Relaxed point defects in BiNbO4 (P-1)

Each is one defect in a periodic cell, named by the atoms that it adds and removes. Nearby atoms may have rearranged, and its site needn't be the most stable one. Unless it was free, the lattice is the bulk crystal's, which may come from another functional.

One interstitial Ni atom (Bi12Nb12NiO48), loosely relaxed in r2SCAN:
73
Lattice="5.5371 -7.927 0.0906 5.5103 -1.987 -7.718 11.0714 7.1003 0.1116" pbc="T T T"
O 10.011 0.359 -7.28
O 9.906 -7.324 -7.221
O 15.477 0.1 -7.207
Bi 12.218 -8.452 -6.688
Bi 12.266 -0.777 -6.654
O 14.15 -3.38 -6.647
O 8.572 -3.23 -6.627
Bi 17.819 -1.039 -6.608
O 14.101 4.159 -6.595
Nb 12.564 -4.396 -6.319
Nb 6.973 -4.223 -6.313
O 11.388 -2.772 -6.289
O 5.857 -2.503 -6.343
Nb 12.49 3.18 -6.272
O 16.956 -3.033 -6.205
O 13.412 -6.184 -5.947
O 7.8 -5.979 -5.902
O 13.336 1.401 -5.871
O 10.729 -5.304 -5.667
O 10.701 2.476 -5.478
O 16.228 2.186 -5.394
O 8.238 -0.755 -5.217
Nb 9.521 1.027 -5.212
Nb 9.508 -6.704 -5.103
O 13.784 -1.05 -5.076
Nb 15.052 0.743 -5.117
O 19.313 -1.357 -5.017
O 10.865 -0.446 -4.877
O 5.289 -0.239 -4.898
O 16.394 -0.737 -4.813
Bi 15.216 -2.716 -4.677
Bi 9.586 -2.445 -4.723
Bi 15.171 4.86 -4.684
O 13.006 -3.977 -4.22
O 7.487 -3.758 -4.245
O 13.003 3.59 -4.197
Ni 11.422 -5.172 -3.976
O 9.12 1.236 -3.394
O 8.934 -6.496 -3.279
O 14.685 0.944 -3.288
Bi 6.984 -0.071 -2.906
Bi 6.998 -7.72 -2.818
O 5.734 -2.109 -2.767
Bi 12.523 -0.308 -2.806
O 11.322 -2.307 -2.67
O 16.787 -2.691 -2.609
O 8.399 -1.769 -2.497
O 2.806 -1.497 -2.484
Nb 7.085 -3.568 -2.41
Nb 12.618 3.811 -2.369
Nb 12.672 -3.741 -2.302
O 13.909 -2.008 -2.338
O 11.376 -5.237 -2.091
O 5.918 -5.014 -2.112
O 11.459 2.347 -2.092
O 8.824 3.432 -1.714
O 8.782 -4.247 -1.637
O 14.341 3.151 -1.6
O 5.207 0.223 -1.382
O 10.74 -0.048 -1.267
Nb 9.653 1.648 -1.288
Nb 9.629 -6.022 -1.242
Nb 15.181 1.371 -1.196
O 16.285 -0.328 -1.125
O 8.025 0.684 -1.014
O 2.49 0.9 -0.955
Bi 9.88 -2.03 -0.887
Bi 4.369 -1.775 -0.942
O 13.559 0.393 -0.903
Bi 9.92 5.606 -0.855
O 6.7 -2.824 -0.417
O 12.189 -3.222 -0.27
O 12.168 4.449 -0.286

One interstitial Ni atom (Bi12Nb12NiO48, charge +1, atomic moments summing to 1 μB), loosely relaxed in r2SCAN:
73
Lattice="5.5371 -7.927 0.0906 5.5103 -1.987 -7.718 11.0714 7.1003 0.1116" pbc="T T T"
O 10.011 -7.309 -7.284
O 15.511 0.104 -7.197
O 9.924 0.327 -7.222
Bi 17.746 -1.075 -6.673
Bi 12.252 -0.796 -6.658
Bi 6.724 -0.53 -6.746
O 8.555 -3.199 -6.648
O 14.09 4.157 -6.601
O 14.117 -3.454 -6.541
O 5.829 -2.521 -6.405
Nb 12.521 -4.453 -6.325
Nb 6.967 -4.203 -6.334
O 11.393 -2.785 -6.283
O 16.913 -3.042 -6.17
Nb 12.481 3.178 -6.244
O 7.775 -6.006 -5.96
O 13.353 -6.229 -5.872
O 13.34 1.405 -5.892
O 10.693 -5.272 -5.634
O 10.694 2.451 -5.459
O 16.228 2.189 -5.398
Nb 9.469 -6.763 -5.278
Nb 9.51 1.017 -5.181
O 19.338 -1.362 -5.1
O 13.778 -1.055 -5.087
O 8.223 -0.776 -5.14
Nb 15.052 0.744 -5.144
O 5.322 -0.254 -4.976
O 10.86 -0.454 -4.856
O 16.383 -0.751 -4.803
Bi 15.2 -2.721 -4.655
Bi 9.612 -2.455 -4.722
Bi 15.178 4.85 -4.709
O 7.488 -3.772 -4.273
O 13.013 3.602 -4.198
O 12.833 -4.118 -4.127
Ni 11.117 -5.236 -3.764
O 9.34 -6.337 -3.413
O 14.674 0.956 -3.309
O 9.131 1.231 -3.349
Bi 6.999 -0.089 -2.9
O 5.758 -2.092 -2.764
Bi 18.012 -0.647 -2.756
Bi 12.517 -0.296 -2.808
O 16.833 -2.619 -2.619
O 11.298 -2.288 -2.645
O 8.398 -1.768 -2.484
O 2.824 -1.484 -2.516
Nb 7.106 -3.56 -2.44
Nb 12.633 3.819 -2.366
Nb 12.682 -3.706 -2.25
O 13.895 -2.006 -2.331
O 5.925 -4.998 -2.168
O 11.455 2.375 -2.106
O 11.468 -5.199 -1.883
O 8.802 -4.241 -1.659
O 8.84 3.463 -1.662
O 14.344 3.152 -1.615
O 5.217 0.239 -1.35
Nb 15.205 1.383 -1.263
Nb 9.648 1.661 -1.286
Nb 9.635 -6.012 -1.207
O 16.316 -0.327 -1.243
O 10.788 -0.017 -1.212
O 8.035 -7.005 -0.998
Bi 4.364 -1.747 -0.962
O 8.059 0.656 -0.978
Bi 9.893 -2.005 -0.875
O 13.605 0.398 -0.901
Bi 9.937 5.631 -0.839
O 6.698 -2.875 -0.4
O 12.166 4.454 -0.308
O 12.155 -3.148 -0.249

One interstitial Ni atom (Bi12Nb12NiO48, charge +3, atomic moments summing to 0.9 μB), loosely relaxed in r2SCAN:
73
Lattice="5.5371 -7.927 0.0906 5.5103 -1.987 -7.718 11.0714 7.1003 0.1116" pbc="T T T"
Ni 13.797 -6.248 -7.598
O 9.607 0.566 -7.351
O 10.025 -7.306 -7.248
O 15.501 0.118 -7.162
O 8.451 -3.149 -6.672
Bi 12.3 -0.763 -6.716
Bi 6.675 -0.709 -6.721
Bi 17.757 -1.111 -6.619
O 14.032 4.16 -6.586
O 14.07 -3.45 -6.476
O 5.735 -2.595 -6.37
Nb 6.899 -4.277 -6.336
O 11.367 -2.755 -6.35
O 16.871 -3.074 -6.151
Nb 12.44 3.169 -6.215
O 7.818 -6.006 -5.969
Nb 12.463 -4.288 -5.961
O 13.328 1.397 -5.9
O 13.339 -6.215 -5.818
O 10.625 -5.177 -5.478
O 10.691 2.404 -5.382
Nb 9.555 -6.702 -5.32
O 16.237 2.143 -5.345
O 13.75 -1.056 -5.122
O 8.177 -0.783 -5.083
Nb 15.021 0.73 -5.109
Nb 9.536 0.963 -5.075
O 19.293 -1.36 -5.036
O 10.813 -0.486 -4.941
O 5.314 -0.223 -4.949
O 16.351 -0.759 -4.76
Bi 9.52 -2.486 -4.725
Bi 15.071 4.868 -4.678
Bi 15.178 -2.717 -4.576
O 7.482 -3.783 -4.279
O 13.002 3.585 -4.185
O 12.913 -4.041 -4.097
O 9.171 -6.467 -3.381
O 14.619 0.934 -3.273
O 9.068 1.201 -3.291
Bi 17.982 -0.69 -2.792
Bi 12.547 -0.346 -2.776
Bi 7.03 -0.095 -2.847
O 16.808 -2.648 -2.605
O 11.233 -2.358 -2.621
O 5.736 -2.095 -2.631
Nb 7.013 -3.545 -2.496
O 8.371 -1.798 -2.486
O 2.801 -1.524 -2.451
O 13.862 -2.047 -2.326
Nb 12.598 3.79 -2.35
O 5.859 -4.986 -2.188
Nb 12.531 -3.804 -2.16
O 11.384 2.375 -2.114
O 11.459 -5.328 -1.995
O 8.746 -4.293 -1.661
O 14.294 3.125 -1.56
O 8.73 3.424 -1.599
Nb 9.623 -6.22 -1.52
O 16.285 -0.333 -1.213
O 10.814 0.013 -1.2
O 5.183 0.174 -1.221
Nb 15.181 1.352 -1.245
Nb 9.649 1.696 -1.233
O 8.017 -7.059 -1
Bi 4.249 -1.816 -0.856
O 13.588 0.364 -0.874
O 8.099 0.568 -0.898
Bi 9.874 -1.872 -0.85
Bi 9.863 5.631 -0.836
O 12.122 4.4 -0.296
O 12.06 -3.198 -0.231
O 6.94 -3.147 -0.219
